Relaxed surfaces of Li2CaSiO4 (I-42m)

Miller indices refer to the conventional cell with roughly a = 5.0 Å, c = 6.5 Å. A slab's termination, or an adsorbate's site, needn't be the most stable one. Unless it was free, the lattice is the bulk crystal's, which may come from another functional.

A (001) slab (4 Ca, 8 Li, 16 O and 4 Si atoms), relaxed in r2SCAN:
32
Lattice="5.0285 0 0 0 5.0285 0 0 0 27.9457" pbc="T T F"
Li 0 2.514 7.466
O 1.394 1.646 8.223
O 3.635 3.382 8.223
Si 2.514 2.514 9.057
Ca 0 0 9.311
O 3.413 1.521 10.03
O 1.615 3.508 10.03
Li 2.514 0 10.734
Li 0 2.514 10.653
O 0.93 0.966 11.433
O 4.099 4.063 11.433
Ca 2.514 2.514 12.307
Si 0 0 12.383
O 4.054 0.951 13.287
O 0.975 4.078 13.287
Li 2.514 0 13.992
Li 0 2.514 13.954
O 1.54 1.563 14.659
O 3.489 3.465 14.659
Ca 0 0 15.639
Si 2.514 2.514 15.563
O 3.444 1.549 16.512
O 1.585 3.48 16.512
Li 0 2.514 17.212
Li 2.514 0 17.293
O 0.899 0.994 17.916
O 4.13 4.035 17.916
Ca 2.514 2.514 18.635
Si 0 0 18.889
O 3.908 0.868 19.723
O 1.12 4.16 19.723
Li 2.514 0 20.48

A (001) slab (4 Ca, 8 Li, 16 O and 4 Si atoms), relaxed in r2SCAN with the first 12 atoms held:
32
Lattice="5.0285 0 0 0 5.0285 0 0 0 27.2527" pbc="T T F"
O 1.556 1.556 11.434
O 3.472 3.472 11.434
Ca 0 0 12.357
Si 2.514 2.514 12.357
O 3.472 1.556 13.28
O 1.556 3.472 13.28
Li 2.514 0 13.973
Li 0 2.514 13.973
O 0.958 0.958 14.666
O 4.07 4.07 14.666
Si 0 0 15.589
Ca 2.514 2.514 15.589
Li 2.514 0 7.318
Li 0 2.514 7.318
O 0.997 0.997 8.101
O 4.031 4.031 8.101
Si 0 0 8.984
Ca 2.514 2.514 9.373
O 4.073 0.955 9.913
O 0.955 4.073 9.913
Li 2.514 0 10.785
Li 0 2.514 10.785
O 4.051 0.977 16.433
O 0.977 4.051 16.433
Li 2.514 0 17.301
Li 0 2.514 17.301
O 1.556 1.556 17.806
O 3.473 3.473 17.806
Si 2.514 2.514 18.764
Ca 0 0 18.93
O 3.513 1.516 19.544
O 1.516 3.513 19.544

A (101) slab (6 Ca, 12 Li, 24 O and 6 Si atoms), relaxed in r2SCAN:
48
Lattice="5.0285 0 0 0 8.1886 0 0 0 26.9261" pbc="T T F"
Ca 0.079 0.183 7.828
O 4.321 2.259 8.014
O 1.395 6.632 8.205
Li 0.08 5.23 8.51
Li 2.797 1.592 8.924
O 3.449 8 9.258
Si 0.026 2.574 9.436
Si 2.467 6.678 9.447
O 0.864 3.937 9.493
O 3.496 5.431 9.645
O 1.036 1.274 9.663
Li 2.514 3.891 10.34
Li 4.995 7.914 10.534
O 3.916 2.523 10.63
O 1.575 6.844 10.833
Ca 0.006 5.156 11.429
Ca 2.454 0.966 11.579
O 1.482 3.42 12.136
O 4.071 7.509 12.149
Li 4.951 2.288 12.393
Li 2.515 6.363 12.482
O 3.469 4.839 13.231
O 0.889 0.811 13.342
Si 2.473 3.553 13.425
Si 4.987 7.655 13.501
O 3.403 2.208 13.584
O 0.955 6.369 13.695
Li 0.001 4.845 14.444
Li 2.436 0.731 14.533
O 1.557 3.699 14.777
O 3.997 7.788 14.79
Ca 4.968 2.053 15.347
Ca 2.521 6.052 15.497
O 4.089 4.364 16.094
O 1.402 0.496 16.296
Li 2.48 3.294 16.392
Li 5.028 7.317 16.586
O 3.551 1.745 17.263
O 0.982 5.777 17.281
O 3.379 7.271 17.433
Si 2.541 0.445 17.49
Si 4.981 4.53 17.479
O 0.934 3.208 17.669
Li 0.283 1.427 18.002
Li 2.594 5.978 18.417
O 3.909 4.576 18.721
O 1.807 0.76 18.912
Ca 2.593 2.837 19.098

A (100) slab (5 Ca, 10 Li, 20 O and 5 Si atoms), relaxed in r2SCAN:
40
Lattice="5.0285 0 0 0 6.4628 0 0 0 26.9933" pbc="T T F"
O 4.346 1.997 7.557
O 0.682 4.465 7.557
Si 0 3.231 8.343
Ca 0 0 8.376
Li 2.827 1.968 8.624
Li 2.201 4.495 8.624
O 1.142 2.538 9.355
O 3.886 3.924 9.355
O 3.534 0.86 10.024
O 1.494 5.602 10.024
Li 0.044 1.655 10.907
Li 4.985 4.808 10.907
Si 2.514 0 10.968
Ca 2.514 3.231 11.092
O 1.588 0.964 11.925
O 3.44 5.499 11.925
O 4.087 2.29 12.544
O 0.942 4.173 12.544
Ca 0 0 13.497
Li 2.514 1.593 13.497
Si 0 3.231 13.497
Li 2.514 4.87 13.497
O 0.942 2.29 14.449
O 4.087 4.173 14.449
O 3.44 0.964 15.068
O 1.588 5.499 15.068
Ca 2.514 3.231 15.901
Si 2.514 0 16.025
Li 4.985 1.655 16.086
Li 0.044 4.808 16.086
O 1.494 0.86 16.969
O 3.534 5.602 16.969
O 3.886 2.538 17.639
O 1.142 3.924 17.639
Li 2.201 1.968 18.37
Li 2.827 4.495 18.37
Ca 0 0 18.617
Si 0 3.231 18.65
O 0.682 1.997 19.437
O 4.346 4.465 19.437

A (114) slab (7 Ca, 14 Li, 28 O and 7 Si atoms), relaxed in r2SCAN with the first 24 atoms held:
56
Lattice="7.1113 0 0 3.5557 7.8111 0 0 0 26.0866" pbc="T T F"
Li 1.778 1.723 11.117
Li 5.334 1.723 11.117
O 4.911 7.629 11.222
O 9.312 7.629 11.222
O 7.111 2.395 11.573
O 3.556 1.625 11.923
Ca 3.556 4.01 11.853
Si 7.111 4.01 11.853
Li 5.334 6.297 12.588
Li 8.889 6.297 12.588
O 5.756 4.392 12.693
O 8.466 4.392 12.693
O 7.111 6.969 13.044
Si 3.556 0.773 13.324
Ca 7.111 0.773 13.324
O 3.556 6.199 13.394
Li 1.778 3.06 14.059
Li 5.334 3.06 14.059
O 2.201 1.155 14.164
O 4.911 1.155 14.164
O 3.556 3.732 14.515
Si 3.556 5.347 14.795
Ca 7.111 5.347 14.795
O 7.111 2.962 14.865
O 3.883 3.394 7.606
Li 5.409 0.352 8.06
O 3.834 0.852 8.79
Li 4.523 4.7 8.807
Si 3.655 2.479 8.893
O 6.988 0.431 9.002
Ca 7.061 2.685 9.201
O 2.21 2.868 9.648
Li 9.044 4.73 9.638
O 4.863 3.049 9.917
O 3.479 5.689 10.022
Si 3.539 7.294 10.331
O 7.245 4.831 10.406
Ca 7.091 7.284 10.544
Li 5.326 7.63 15.578
Li 8.887 7.626 15.562
O 4.858 5.704 15.706
O 9.345 5.67 15.714
O 7.101 0.531 15.969
Ca 3.589 1.981 16.077
O 7.12 7.544 16.189
Si 7.06 2.146 16.29
O 5.628 2.523 16.968
Li 5.524 4.357 17.008
O 1.361 2.474 17.13
Li 8.546 4.397 17.138
O 6.999 5.203 17.33
Ca 3.485 6.819 17.614
Si 7.107 6.789 17.681
O 8.547 7.058 18.375
O 5.698 7.352 18.358
Li 1.782 1.296 18.523
